Relaxed structures from a DFT study of interstitial H in amorphous In-Ga-Zn oxide (In:Ga:Zn = 2:1:2)

They can include metastable forms and reference structures, such as a clean host or a free molecule. Learned potentials proposed many of the starting structures, and made any amorphous part.

A periodic cell (Ga14HIn28O91Zn28, charge +1), relaxed in r2SCAN:
162
Lattice="12.817 0 0 0 12.817 0 0 0 12.817" pbc="T T T"
Zn 6.247 0.752 0.01
In 3.548 1.785 0.14
O 2.189 5.938 0.114
Ga 3.268 7.452 0.11
Zn 8.373 7.933 0.095
Ga 0.718 12.725 0.202
O 2.345 8.983 0.266
O 5.855 8.987 0.405
Zn 10.671 10.956 0.637
O 7.054 11.827 0.586
O 8.856 9.667 0.727
O 2.309 3.346 0.846
O 7.602 6.266 0.794
O 11.932 9.441 0.889
O 11.918 12.47 0.945
O 12.228 2.782 1.101
O 2.174 0.528 1.157
Zn 10.982 7.772 1.189
Zn 11.011 4.387 1.348
O 4.165 11.168 1.315
O 9.163 1.396 1.371
O 5.242 1.771 1.401
O 12.049 6.078 1.43
Zn 5.882 7.287 1.417
Ga 5.885 10.553 1.371
Zn 11.133 1.207 1.653
Zn 3.004 5.067 1.745
O 3.955 7.067 1.83
Ga 1.024 2.974 2.044
Zn 8.279 12.444 1.96
Ga 2.904 12.04 2.265
Zn 0.116 9.689 2.507
O 9.772 11.242 2.531
O 9.716 7.878 2.639
O 1.295 11.22 2.623
Ga 5.563 2.96 2.729
Ga 8.857 9.582 2.703
O 4.423 4.416 2.847
In 8.142 5.657 2.79
O 7.028 10.162 2.758
O 7.25 3.692 2.89
O 9.9 4.217 2.935
O 1.303 4.678 3.013
In 0.255 6.426 3.234
O 1.132 8.221 3.203
O 6.46 7.045 3.306
Zn 3.074 8.297 3.277
In 8.781 2.286 3.362
O 7.73 0.423 3.62
O 10.72 1.226 3.58
O 1.275 2.049 3.616
O 4.246 9.674 3.946
O 3.015 12.556 4.034
In 4.885 5.876 4.234
O 12.111 10.373 4.22
In 10.737 12.011 4.213
In 6.267 9.107 4.338
O 5.325 2.193 4.415
Ga 1 11.685 4.38
Zn 12.341 1.733 4.523
Zn 10.139 7.646 4.548
O 8.92 6.088 4.747
O 8.688 9.237 4.663
In 3.361 1.671 4.797
Zn 1.15 3.874 4.788
O 11.763 6.133 4.803
O 3.261 6.968 4.779
In 10.303 4.494 5.024
Ga 7.478 12.302 5.169
O 12.597 12.793 5.231
O 8.761 2.965 5.449
O 12.154 3.401 5.436
O 6.156 11.026 5.532
In 3.843 11.086 5.476
Zn 6.656 3.142 5.576
O 6.277 5.131 5.579
O 1.716 10.699 5.741
O 9.275 11.927 5.716
O 2.63 3.309 5.775
Zn 7.536 6.728 5.862
In 12.792 9.494 6.042
O 6.17 8.056 6.098
O 10.946 8.249 6.264
O 3.801 0.302 6.472
O 7.289 0.783 6.481
In 9.597 9.94 6.471
In 3.049 7.635 6.752
O 0.935 7.815 6.754
In 12.15 6.466 6.92
O 3.868 9.635 7.129
In 9.065 1.572 7.164
O 11.101 1.605 7.204
O 10.668 4.779 7.22
O 11.501 10.793 7.171
Zn 11.988 12.682 7.219
O 5.773 3.083 7.377
Ga 11.941 3.303 7.389
O 3.86 5.826 7.391
In 5.522 0.961 7.497
O 0.589 4.657 7.457
In 6.006 9.676 7.459
In 2.667 4.149 7.668
In 5.857 5.224 7.653
O 7.808 6.294 7.802
O 8.136 9.869 7.945
Zn 2.629 0.702 7.997
O 0.691 0.644 8.286
O 5.781 11.676 8.302
O 3.231 2.404 8.608
In 9.078 4.84 8.582
H 0.354 1.478 8.678
O 8.54 2.915 8.704
O 2.752 7.856 8.995
In 2.897 9.963 9.014
Zn 7.677 11.494 9.026
O 12.317 6.464 9.115
O 6.068 8.311 9.079
Zn 11.543 10.137 9.069
O 8.874 0.189 9.181
In 8.194 8.033 9.231
O 12.326 3.158 9.275
O 2.86 12.076 9.307
O 10.283 8.722 9.353
O 0.755 9.941 9.351
Ga 0.395 4.826 9.513
O 5.823 1.249 9.571
O 5.363 5.04 9.633
Zn 0.92 7.883 9.586
O 2.245 5.008 9.729
In 4.814 3.062 9.818
Zn 3.848 6.351 9.819
O 11.623 11.972 9.75
Zn 7.717 1.679 9.945
In 0.864 12.132 10.127
O 9.157 6.073 10.216
In 4.963 12.129 10.246
Ga 10.167 12.725 10.533
In 10.967 7.262 10.61
O 4.096 10.199 10.776
O 6.834 11.122 10.76
In 5.679 8.815 11.075
O 7.846 8.737 11.225
O 10.406 1.54 11.407
O 0.158 4.562 11.443
O 0.084 7.746 11.406
O 0.685 1.024 11.498
In 12.177 2.636 11.45
O 4.399 7.196 11.514
O 3.875 3.261 11.581
Zn 2.354 4.391 11.696
O 7.477 1.893 11.824
O 9.641 11.543 11.831
O 4.53 0.208 12.012
O 1.286 11.229 12.041
Zn 8.855 5.503 12.141
Ga 8.05 10.635 12.075
Zn 0.585 9.363 12.402
O 10.122 7.021 12.469
Zn 3.211 10.621 12.479
Ga 9.082 2.255 12.559
Zn 0.297 6.177 12.612
O 9.804 3.939 12.66

A periodic cell (Ga14HIn28O91Zn28, charge +1), relaxed in HSE06:
162
Lattice="12.817 0 0 0 12.817 0 0 0 12.817" pbc="T T T"
Zn 6.256 0.76 0
O 2.189 5.927 0.105
Ga 3.271 7.436 0.097
Zn 8.369 7.943 0.091
In 3.55 1.775 0.161
O 2.35 8.965 0.222
Ga 0.725 12.72 0.195
O 5.854 8.991 0.399
Zn 10.68 10.954 0.645
O 7.053 11.834 0.601
O 8.843 9.674 0.731
O 7.61 6.271 0.813
O 2.316 3.33 0.875
O 11.944 9.441 0.895
O 11.936 12.471 0.951
O 2.188 0.5 1.149
O 12.226 2.789 1.114
Zn 10.976 7.775 1.172
Zn 10.998 4.38 1.349
O 4.169 11.17 1.315
O 9.162 1.408 1.374
O 5.253 1.8 1.383
O 12.042 6.075 1.42
Zn 5.881 7.292 1.421
Ga 5.889 10.552 1.367
Zn 11.136 1.207 1.645
Zn 3 5.061 1.745
O 3.951 7.071 1.817
Zn 8.28 12.447 1.977
Ga 1.013 2.988 2.054
Ga 2.912 12.031 2.281
Zn 0.131 9.681 2.518
O 9.772 11.237 2.532
O 9.738 7.9 2.637
O 1.313 11.209 2.646
Ga 5.556 2.971 2.722
Ga 8.856 9.579 2.707
O 4.447 4.445 2.835
In 8.121 5.645 2.801
O 7.022 10.146 2.758
O 7.245 3.684 2.938
O 9.885 4.218 2.942
O 1.295 4.689 3.022
In 0.227 6.416 3.223
O 1.132 8.185 3.172
O 6.457 7.048 3.31
Zn 3.072 8.29 3.291
In 8.793 2.28 3.364
O 7.737 0.432 3.639
O 10.714 1.206 3.573
O 1.255 2.057 3.618
O 4.239 9.684 3.961
O 3.021 12.562 4.047
In 4.888 5.896 4.22
O 12.129 10.371 4.234
In 10.749 11.997 4.199
In 6.256 9.127 4.345
O 5.301 2.197 4.394
Ga 0.997 11.675 4.393
Zn 12.324 1.729 4.519
Zn 10.123 7.647 4.548
O 8.906 6.086 4.743
O 8.694 9.225 4.662
In 3.369 1.66 4.829
Zn 1.141 3.854 4.786
O 11.761 6.13 4.802
O 3.294 6.986 4.806
In 10.296 4.506 5.019
Ga 7.505 12.288 5.177
O 12.59 12.787 5.223
O 8.765 2.971 5.44
O 12.133 3.401 5.433
Zn 6.656 3.177 5.511
O 6.157 11.037 5.531
In 3.84 11.084 5.487
O 6.247 5.154 5.58
O 9.295 11.874 5.675
O 2.611 3.285 5.789
O 1.715 10.704 5.756
Zn 7.519 6.727 5.875
O 6.192 8.095 6.097
In 12.793 9.503 6.064
O 10.956 8.251 6.265
O 3.826 0.299 6.487
O 7.347 0.718 6.534
In 9.599 9.926 6.465
O 0.937 7.816 6.737
In 3.052 7.635 6.77
In 12.156 6.47 6.909
O 3.871 9.637 7.141
In 9.057 1.633 7.172
O 11.085 1.614 7.204
O 10.659 4.791 7.215
O 11.498 10.79 7.177
Zn 11.983 12.689 7.203
O 5.83 3.055 7.313
Ga 11.926 3.312 7.381
O 0.579 4.661 7.446
O 3.855 5.821 7.414
In 5.557 0.959 7.482
In 6.013 9.69 7.462
In 5.844 5.166 7.648
In 2.649 4.155 7.664
O 7.771 6.279 7.815
O 8.147 9.874 7.939
Zn 2.643 0.699 8.015
O 0.693 0.633 8.284
O 5.786 11.677 8.311
O 3.247 2.419 8.578
In 9.075 4.865 8.574
H 0.358 1.464 8.668
O 8.555 2.946 8.717
O 2.75 7.863 8.991
In 2.905 9.963 9.021
Zn 7.69 11.506 9.023
O 12.31 6.465 9.105
O 6.082 8.342 9.085
Zn 11.538 10.148 9.074
O 8.885 0.201 9.212
In 8.187 8.051 9.236
O 12.32 3.165 9.262
O 0.765 9.941 9.348
O 2.857 12.069 9.318
O 10.273 8.727 9.361
Ga 0.382 4.829 9.504
O 5.822 1.262 9.551
O 5.344 4.983 9.617
Zn 0.916 7.888 9.584
O 2.226 5.002 9.719
In 4.778 3.03 9.847
Zn 3.846 6.334 9.804
O 11.63 11.967 9.786
Zn 7.72 1.688 9.942
In 0.866 12.122 10.127
O 9.16 6.087 10.202
In 4.98 12.127 10.246
In 10.959 7.269 10.597
Ga 10.171 12.728 10.553
O 4.113 10.205 10.769
O 6.851 11.148 10.768
In 5.676 8.809 11.076
O 7.83 8.744 11.223
O 10.419 1.546 11.425
In 12.187 2.619 11.417
O 0.152 4.54 11.434
O 0.066 7.735 11.398
O 0.681 1.016 11.493
O 4.402 7.191 11.499
O 3.824 3.228 11.582
Zn 2.326 4.378 11.693
O 7.489 1.907 11.821
O 9.645 11.546 11.847
O 4.546 0.239 11.987
O 1.287 11.228 12.033
Zn 8.853 5.513 12.136
Ga 8.051 10.647 12.083
O 10.113 7.036 12.448
Zn 0.583 9.355 12.398
Zn 3.211 10.611 12.476
Ga 9.084 2.264 12.563
Zn 0.295 6.166 12.603
O 9.78 3.95 12.671

A periodic cell (Ga14HIn28O91Zn28, charge -1), relaxed in r2SCAN:
162
Lattice="12.817 0 0 0 12.817 0 0 0 12.817" pbc="T T T"
Zn 6.265 0.772 0.018
In 3.55 1.765 0.134
O 2.23 5.948 0.126
Ga 3.275 7.485 0.136
Zn 8.437 7.937 0.115
Ga 0.699 12.742 0.141
O 2.339 9.018 0.239
O 5.891 9.025 0.403
O 7.047 11.85 0.615
Zn 10.672 10.959 0.657
O 2.295 3.299 0.804
O 7.63 6.265 0.785
O 8.855 9.683 0.755
O 11.936 9.446 0.903
O 11.922 12.477 0.934
O 2.184 0.467 1.104
O 12.219 2.781 1.12
Zn 11.039 7.748 1.275
O 4.161 11.181 1.267
O 9.161 1.399 1.405
O 5.243 1.79 1.407
Zn 11.074 4.417 1.404
Zn 5.911 7.318 1.391
Ga 5.874 10.57 1.398
O 12.119 6.099 1.546
Zn 11.149 1.205 1.683
Zn 2.964 5.034 1.734
O 3.992 7.142 1.839
Zn 8.272 12.445 2.001
Ga 1.034 2.936 2.051
Ga 2.883 11.997 2.246
Zn 0.109 9.635 2.548
O 9.677 7.87 2.639
O 1.285 11.173 2.616
O 9.783 11.263 2.561
Ga 5.551 2.985 2.733
Ga 8.864 9.595 2.724
O 4.454 4.482 2.79
In 8.164 5.688 2.796
O 7.04 10.197 2.777
O 7.242 3.707 2.926
O 9.891 4.233 2.939
O 1.334 4.587 2.934
O 1.177 8.178 3.153
O 6.5 7.099 3.277
Zn 3.099 8.386 3.257
In 8.795 2.3 3.378
In 0.365 6.356 3.427
O 1.318 1.927 3.549
O 7.703 0.454 3.645
O 10.75 1.268 3.608
O 4.29 9.783 3.87
O 3.009 12.516 4.009
In 4.92 5.938 4.177
In 10.765 12.046 4.24
In 6.267 9.125 4.348
O 12.115 10.364 4.257
O 5.236 2.268 4.423
Ga 1.008 11.671 4.37
Zn 12.43 1.803 4.542
Zn 10.122 7.656 4.579
In 3.266 1.66 4.736
O 8.722 9.256 4.672
O 8.881 6.083 4.763
O 11.602 6.232 4.784
O 3.459 7.178 4.8
Zn 1.18 4.181 4.97
In 10.294 4.499 5.043
H 1.274 5.801 5.202
Ga 7.467 12.328 5.2
O 12.616 12.813 5.19
O 8.739 2.974 5.453
Zn 6.65 3.199 5.541
O 12.158 3.449 5.45
O 6.173 11.026 5.546
In 3.858 11.098 5.482
O 6.251 5.182 5.57
O 1.727 10.687 5.733
O 9.267 11.956 5.713
O 2.424 3.102 5.891
Zn 7.551 6.734 5.914
O 6.234 8.099 6.12
In 12.786 9.545 6.14
O 10.951 8.294 6.33
O 3.827 0.293 6.422
O 7.26 0.78 6.531
In 9.608 9.979 6.489
In 3.042 7.605 6.785
O 0.932 7.845 6.818
In 12.181 6.445 6.882
O 3.879 9.635 7.134
In 9.038 1.593 7.177
O 11.071 1.619 7.191
O 10.673 4.81 7.203
O 11.48 10.87 7.2
Zn 12.101 12.75 7.211
O 3.808 5.739 7.333
O 5.9 3.137 7.374
In 5.456 1.059 7.511
Ga 11.921 3.268 7.472
In 6.016 9.704 7.48
O 0.565 4.561 7.587
In 2.652 4.05 7.726
In 5.836 5.247 7.655
O 7.818 6.274 7.848
Zn 2.542 0.681 7.866
O 8.152 9.893 7.967
O 0.718 0.605 8.24
O 5.801 11.7 8.303
O 3.453 2.301 8.521
In 9.152 4.846 8.625
O 8.575 2.93 8.74
O 2.79 7.842 9.011
In 2.881 9.99 9.008
Zn 7.675 11.523 9.043
O 12.323 6.519 9.104
O 6.097 8.322 9.088
Zn 11.564 10.174 9.091
O 8.896 0.188 9.225
In 8.22 8.05 9.247
O 0.758 9.905 9.253
O 2.924 12.1 9.292
O 11.947 3.411 9.409
O 10.286 8.767 9.415
Zn 0.915 7.912 9.53
O 5.894 1.266 9.583
Ga 0.334 4.866 9.565
O 5.33 5.062 9.638
O 2.223 4.948 9.748
In 4.877 3.064 9.87
Zn 3.808 6.333 9.886
O 11.644 11.921 9.916
Zn 7.769 1.692 9.98
In 0.878 12.336 10.03
O 9.2 6.097 10.25
In 4.957 12.146 10.219
In 11.003 7.3 10.641
Ga 10.173 12.716 10.586
O 4.103 10.199 10.762
O 6.824 11.108 10.777
In 5.691 8.833 11.076
O 7.862 8.729 11.251
O 0.122 7.757 11.421
O 0.676 1.125 11.513
O 10.388 1.528 11.461
In 12.109 2.704 11.464
O 0.191 4.606 11.516
O 4.417 7.213 11.545
O 3.887 3.268 11.592
Zn 2.316 4.352 11.726
O 7.479 1.957 11.857
O 1.275 11.274 11.94
O 9.601 11.569 11.893
O 4.57 0.236 11.991
Ga 8.029 10.635 12.107
Zn 8.917 5.509 12.165
Zn 0.574 9.417 12.379
Zn 3.185 10.659 12.43
O 10.186 7.022 12.517
Ga 9.091 2.272 12.603
O 9.863 3.942 12.686
Zn 0.326 6.223 12.696

A periodic cell (Ga14HIn28O91Zn28, charge -1), relaxed in HSE06:
162
Lattice="12.817 0 0 0 12.817 0 0 0 12.817" pbc="T T T"
Zn 6.277 0.783 0.006
In 3.554 1.753 0.15
O 2.233 5.936 0.114
Ga 3.281 7.466 0.121
Zn 8.433 7.947 0.114
Ga 0.711 12.732 0.141
O 2.344 8.993 0.204
O 5.889 9.028 0.398
O 7.047 11.859 0.628
Zn 10.681 10.957 0.668
O 2.304 3.279 0.828
O 7.632 6.271 0.804
O 8.839 9.689 0.759
O 11.944 9.442 0.91
O 11.941 12.477 0.941
O 2.197 0.448 1.104
O 12.222 2.785 1.142
Zn 11.03 7.744 1.258
O 4.163 11.178 1.278
O 9.161 1.412 1.406
O 5.257 1.818 1.383
Zn 11.063 4.409 1.405
Zn 5.908 7.324 1.399
Ga 5.881 10.572 1.389
O 12.111 6.096 1.538
Zn 11.152 1.206 1.672
Zn 2.961 5.023 1.73
O 3.987 7.149 1.83
Zn 8.277 12.452 2.013
Ga 1.031 2.946 2.063
Ga 2.892 11.995 2.265
O 9.686 7.886 2.633
Zn 0.123 9.636 2.554
O 1.302 11.17 2.637
O 9.782 11.257 2.562
Ga 5.541 2.995 2.721
Ga 8.861 9.593 2.729
O 4.477 4.51 2.771
In 8.143 5.676 2.805
O 7.03 10.183 2.776
O 9.874 4.234 2.946
O 1.329 4.605 2.925
O 7.233 3.699 2.981
O 1.171 8.159 3.143
O 6.491 7.101 3.285
Zn 3.093 8.372 3.276
In 8.808 2.296 3.378
In 0.346 6.354 3.421
O 10.747 1.249 3.6
O 1.316 1.957 3.573
O 7.717 0.462 3.662
O 4.273 9.782 3.905
O 3.008 12.526 4.025
In 4.913 5.954 4.163
In 10.775 12.035 4.226
O 12.129 10.367 4.265
O 5.206 2.264 4.391
In 6.253 9.148 4.354
Ga 1.007 11.665 4.383
Zn 12.414 1.798 4.537
Zn 10.107 7.652 4.574
O 8.726 9.246 4.671
In 3.262 1.659 4.765
O 8.862 6.081 4.76
O 11.593 6.228 4.783
O 3.462 7.169 4.824
Zn 1.168 4.166 4.953
In 10.285 4.513 5.038
H 1.242 5.811 5.192
Ga 7.498 12.315 5.205
O 12.61 12.808 5.184
O 8.746 2.983 5.442
O 12.136 3.449 5.447
Zn 6.64 3.229 5.466
O 6.173 11.043 5.545
In 3.851 11.103 5.498
O 6.215 5.2 5.569
O 1.725 10.688 5.743
O 9.289 11.905 5.674
O 2.445 3.133 5.884
Zn 7.523 6.733 5.918
O 6.246 8.137 6.115
In 12.785 9.549 6.144
O 10.962 8.295 6.322
O 3.844 0.299 6.44
In 9.615 9.963 6.481
O 7.323 0.724 6.574
In 3.043 7.614 6.797
O 0.934 7.852 6.81
In 12.191 6.449 6.867
O 3.883 9.642 7.149
O 11.062 1.631 7.198
In 9.038 1.658 7.175
O 10.662 4.822 7.202
O 11.482 10.858 7.204
Zn 12.1 12.755 7.205
O 5.926 3.098 7.298
O 3.81 5.756 7.377
In 5.5 1.04 7.489
Ga 11.908 3.286 7.457
In 6.024 9.716 7.481
O 0.554 4.579 7.569
In 5.825 5.181 7.647
In 2.634 4.077 7.716
Zn 2.566 0.686 7.914
O 7.778 6.264 7.851
O 8.165 9.896 7.958
O 0.733 0.543 8.246
O 5.811 11.698 8.313
O 3.427 2.344 8.515
In 9.133 4.875 8.607
O 8.576 2.962 8.741
O 2.788 7.854 9.009
In 2.893 9.99 9.02
Zn 7.692 11.531 9.041
O 12.319 6.518 9.097
O 6.114 8.355 9.095
Zn 11.562 10.181 9.092
O 8.903 0.2 9.261
In 8.215 8.07 9.253
O 0.773 9.911 9.274
O 2.939 12.089 9.317
O 11.981 3.397 9.389
O 10.279 8.764 9.418
Zn 0.915 7.914 9.536
O 5.882 1.279 9.558
Ga 0.329 4.871 9.554
O 5.322 5.002 9.621
O 2.207 4.954 9.74
In 4.829 3.031 9.888
Zn 3.817 6.32 9.86
O 11.641 11.911 9.948
Zn 7.764 1.7 9.97
In 0.878 12.298 10.033
O 9.198 6.106 10.231
In 4.974 12.139 10.223
In 10.996 7.3 10.627
Ga 10.177 12.721 10.608
O 4.122 10.199 10.765
O 6.841 11.131 10.785
In 5.691 8.826 11.079
O 7.851 8.735 11.249
In 12.139 2.675 11.418
O 0.102 7.741 11.417
O 0.681 1.102 11.507
O 10.409 1.538 11.478
O 0.185 4.578 11.506
O 4.423 7.205 11.528
O 3.847 3.238 11.594
Zn 2.297 4.34 11.722
O 7.498 1.964 11.849
O 1.279 11.266 11.944
O 9.605 11.577 11.915
O 4.587 0.262 11.971
Ga 8.032 10.647 12.115
Zn 8.909 5.52 12.157
Zn 0.572 9.401 12.38
Zn 3.188 10.64 12.435
O 10.174 7.035 12.493
Ga 9.099 2.283 12.604
O 9.831 3.957 12.705
Zn 0.326 6.204 12.69

A periodic cell (Ga14HIn28O91Zn28, charge +1), relaxed in r2SCAN:
162
Lattice="12.817 0 0 0 12.817 0 0 0 12.817" pbc="T T T"
Zn 6.251 0.776 0.021
Ga 3.227 7.498 0.128
Zn 8.327 7.921 0.099
In 3.55 1.81 0.17
O 2.174 5.968 0.154
Ga 0.709 12.763 0.177
O 2.252 9.003 0.29
O 5.874 8.969 0.402
O 7.043 11.839 0.594
O 8.822 9.653 0.739
Zn 10.664 10.997 0.663
O 7.584 6.243 0.802
O 11.909 9.455 0.832
O 2.329 3.373 0.898
O 11.947 12.483 1.002
O 2.17 0.536 1.157
O 12.228 2.815 1.16
Zn 10.937 7.807 1.183
Ga 5.892 10.546 1.35
O 4.176 11.15 1.279
O 9.165 1.409 1.388
O 5.244 1.779 1.433
Zn 11.015 4.409 1.376
Zn 5.846 7.293 1.447
O 12.039 6.129 1.454
Zn 11.143 1.23 1.674
Zn 3.007 5.106 1.774
O 3.899 7.144 1.863
Zn 8.26 12.466 1.962
Ga 1.027 3.016 2.078
Ga 2.947 12.049 2.231
Zn 0.139 9.659 2.399
O 1.391 11.116 2.541
O 9.74 11.26 2.532
O 9.672 7.88 2.634
Ga 8.826 9.598 2.709
Ga 5.552 2.969 2.764
O 4.457 4.465 2.838
In 8.113 5.648 2.798
O 6.989 10.152 2.769
O 9.888 4.223 2.949
O 7.246 3.679 2.953
O 1.313 4.718 3.051
In 0.235 6.443 3.253
O 6.433 7.052 3.323
Zn 3.033 8.306 3.34
In 8.784 2.281 3.39
O 1.024 8.297 3.486
O 7.735 0.414 3.647
O 10.713 1.246 3.602
O 1.286 2.091 3.649
O 4.175 9.714 4
O 2.963 12.562 4.012
O 12.095 10.408 4.078
Ga 1.006 11.676 4.231
In 10.701 12.028 4.224
In 4.886 5.869 4.29
O 5.287 2.212 4.446
In 6.208 9.126 4.35
Zn 12.341 1.759 4.534
Zn 10.058 7.637 4.527
O 8.696 9.291 4.668
In 3.315 1.69 4.808
Zn 1.126 3.919 4.839
O 8.888 6.068 4.754
O 11.783 6.073 4.819
O 3.271 6.98 4.814
In 10.295 4.486 5.043
O 12.619 12.785 5.09
Ga 7.459 12.303 5.201
O 8.816 2.903 5.501
O 12.146 3.382 5.499
O 6.132 11.032 5.541
In 3.792 11.135 5.517
Zn 6.672 3.114 5.614
O 6.284 5.117 5.609
In 12.803 9.273 5.706
O 2.634 3.356 5.79
O 1.569 10.819 5.787
O 9.278 11.978 5.783
Zn 7.52 6.725 5.888
O 6.157 8.064 6.104
O 10.917 8.183 6.189
O 3.757 0.319 6.475
O 7.236 0.797 6.494
In 9.64 9.942 6.484
O 0.943 7.776 6.726
In 3.059 7.632 6.797
In 12.127 6.47 6.936
Zn 0.081 12.046 6.914
O 3.829 9.668 7.133
O 11.634 10.598 7.051
In 9.064 1.463 7.2
O 10.662 4.813 7.213
O 11.159 1.65 7.323
O 5.827 3.094 7.418
O 3.875 5.823 7.419
In 5.46 0.991 7.53
Ga 11.978 3.389 7.452
O 0.611 4.671 7.497
In 5.989 9.699 7.457
In 2.68 4.146 7.706
In 5.868 5.217 7.693
O 7.816 6.277 7.822
H 11.684 1.099 7.944
O 8.134 9.878 7.923
Zn 2.526 0.743 8.017
O 0.649 0.46 8.185
O 5.769 11.688 8.314
O 3.321 2.385 8.574
In 9.1 4.811 8.605
O 8.592 2.875 8.702
O 2.76 7.873 9.006
In 2.886 10.002 9.045
Zn 11.594 10.118 8.996
Zn 7.659 11.487 9.031
O 12.32 6.518 9.115
O 6.059 8.323 9.07
O 8.879 0.173 9.179
In 8.187 8.036 9.211
O 10.275 8.719 9.294
O 2.899 12.114 9.343
O 12.107 3.379 9.351
O 0.772 9.943 9.382
O 5.842 1.255 9.598
Ga 0.381 4.897 9.57
Zn 0.913 7.918 9.569
O 5.357 5.046 9.674
O 2.239 5.007 9.75
Zn 3.832 6.353 9.85
In 4.832 3.062 9.873
O 11.591 11.863 9.858
Zn 7.731 1.687 9.957
In 0.823 12.252 10.068
O 9.165 6.06 10.225
In 4.947 12.144 10.267
In 10.941 7.298 10.605
Ga 10.158 12.695 10.559
O 4.092 10.2 10.806
O 6.824 11.114 10.769
In 5.675 8.815 11.07
O 7.847 8.728 11.213
O 10.392 1.526 11.409
In 12.119 2.696 11.43
O 0.061 7.765 11.398
O 0.642 1.093 11.506
O 0.192 4.591 11.505
O 4.364 7.223 11.54
O 3.846 3.281 11.603
Zn 2.321 4.401 11.744
O 7.478 1.926 11.837
O 9.596 11.588 11.903
O 4.544 0.256 12.025
O 1.274 11.286 11.991
Zn 8.87 5.494 12.149
Ga 8.036 10.63 12.088
Zn 0.539 9.441 12.287
O 10.103 7.033 12.468
Zn 3.156 10.618 12.473
Ga 9.09 2.255 12.571
Zn 0.286 6.232 12.631
O 9.849 3.933 12.653

A periodic cell (Ga14HIn28O91Zn28, charge +1), relaxed in HSE06:
162
Lattice="12.817 0 0 0 12.817 0 0 0 12.817" pbc="T T T"
Zn 6.258 0.763 0.002
O 2.176 5.952 0.133
Ga 3.248 7.47 0.103
Zn 8.348 7.92 0.092
In 3.542 1.776 0.183
O 2.311 8.994 0.21
Ga 0.713 12.744 0.159
O 5.849 8.982 0.398
O 7.037 11.834 0.606
O 8.812 9.648 0.74
Zn 10.674 10.962 0.657
O 7.61 6.238 0.822
O 2.337 3.351 0.92
O 11.935 9.447 0.858
O 11.938 12.477 0.946
O 2.174 0.504 1.142
O 12.226 2.806 1.169
Zn 10.964 7.791 1.176
O 4.163 11.179 1.281
O 9.153 1.41 1.389
O 5.262 1.822 1.382
Zn 11.006 4.393 1.378
O 12.039 6.094 1.445
Zn 5.867 7.291 1.425
Ga 5.874 10.545 1.363
Zn 11.136 1.208 1.639
Zn 3.005 5.092 1.759
O 3.929 7.112 1.829
Zn 8.253 12.442 1.99
Ga 1.021 3.014 2.08
Ga 2.905 12.022 2.255
Zn 0.13 9.663 2.469
O 9.752 11.232 2.52
O 9.723 7.89 2.639
O 1.316 11.177 2.593
Ga 5.532 2.981 2.732
Ga 8.833 9.573 2.701
O 4.484 4.497 2.81
In 8.11 5.642 2.82
O 7.004 10.154 2.761
O 9.873 4.207 2.957
O 7.227 3.672 3.071
O 1.294 4.69 3.072
In 0.236 6.424 3.238
O 1.11 8.207 3.241
O 6.46 7.063 3.305
Zn 3.058 8.313 3.314
In 8.805 2.259 3.377
O 10.716 1.19 3.574
O 1.273 2.068 3.636
O 7.728 0.429 3.66
O 4.228 9.709 3.954
O 2.969 12.547 4.026
In 4.883 5.931 4.226
O 12.12 10.356 4.187
In 10.735 11.972 4.188
Ga 1.016 11.647 4.336
O 5.236 2.215 4.395
In 6.241 9.136 4.351
Zn 12.347 1.71 4.464
Zn 10.082 7.652 4.544
O 8.687 9.229 4.662
In 3.31 1.653 4.819
Zn 1.097 3.87 4.847
O 11.812 6.044 4.826
O 8.904 6.073 4.759
O 3.293 7.008 4.828
In 10.308 4.497 5.034
Ga 7.495 12.266 5.192
O 12.596 12.765 5.157
Zn 6.649 3.237 5.414
O 8.825 2.936 5.46
O 12.101 3.29 5.524
O 6.146 11.019 5.53
In 3.831 11.094 5.498
O 6.233 5.191 5.58
O 1.693 10.695 5.732
O 9.293 11.864 5.67
O 2.583 3.283 5.814
Zn 7.517 6.738 5.895
In 12.804 9.438 5.976
O 6.186 8.103 6.104
O 10.951 8.218 6.225
O 3.823 0.294 6.452
In 9.607 9.922 6.472
O 7.304 0.646 6.578
O 0.947 7.79 6.726
In 3.066 7.625 6.805
In 12.152 6.478 6.918
O 3.855 9.644 7.147
O 11.536 10.723 7.136
Zn 12.351 12.483 7.104
In 8.924 1.68 7.192
O 10.668 4.815 7.204
O 6.083 3.065 7.284
O 11.049 1.59 7.44
Ga 11.976 3.375 7.439
O 3.872 5.799 7.441
In 5.493 1.04 7.49
O 0.605 4.656 7.475
In 6 9.704 7.471
In 2.673 4.122 7.701
In 5.869 5.142 7.665
O 7.785 6.27 7.826
O 8.144 9.883 7.933
Zn 2.578 0.698 7.964
O 0.72 0.547 8.228
O 5.777 11.687 8.309
H 11.16 1.378 8.377
O 3.482 2.366 8.444
In 9.113 4.88 8.596
O 8.663 2.947 8.801
O 2.761 7.867 9.002
In 2.887 9.997 9.031
Zn 7.67 11.534 9.007
O 12.316 6.504 9.105
O 6.081 8.338 9.082
Zn 11.573 10.163 9.067
O 8.893 0.208 9.235
In 8.185 8.068 9.234
O 12.1 3.35 9.327
O 10.271 8.747 9.343
O 0.766 9.931 9.34
O 2.918 12.098 9.335
Ga 0.366 4.881 9.547
O 5.871 1.276 9.559
O 5.346 4.96 9.634
Zn 0.914 7.921 9.569
O 2.222 4.953 9.722
Zn 3.843 6.32 9.811
O 11.613 11.956 9.833
In 4.811 3.01 9.927
Zn 7.745 1.691 9.98
In 0.862 12.286 10.049
O 9.17 6.106 10.215
In 4.973 12.135 10.237
In 10.953 7.31 10.602
Ga 10.154 12.696 10.598
O 4.115 10.199 10.775
O 6.852 11.154 10.765
In 5.66 8.8 11.07
O 7.818 8.735 11.227
O 10.408 1.53 11.448
In 12.138 2.67 11.415
O 0.059 7.754 11.396
O 0.665 1.099 11.509
O 0.175 4.567 11.479
O 4.383 7.185 11.512
O 3.764 3.218 11.589
Zn 2.287 4.381 11.738
O 7.478 1.951 11.851
O 9.615 11.541 11.893
O 4.559 0.281 11.971
O 1.277 11.284 11.959
Zn 8.88 5.506 12.141
Ga 8.026 10.628 12.091
Zn 0.563 9.422 12.325
Zn 3.179 10.633 12.445
O 10.114 7.042 12.455
Ga 9.086 2.27 12.58
Zn 0.286 6.215 12.624
O 9.823 3.944 12.669
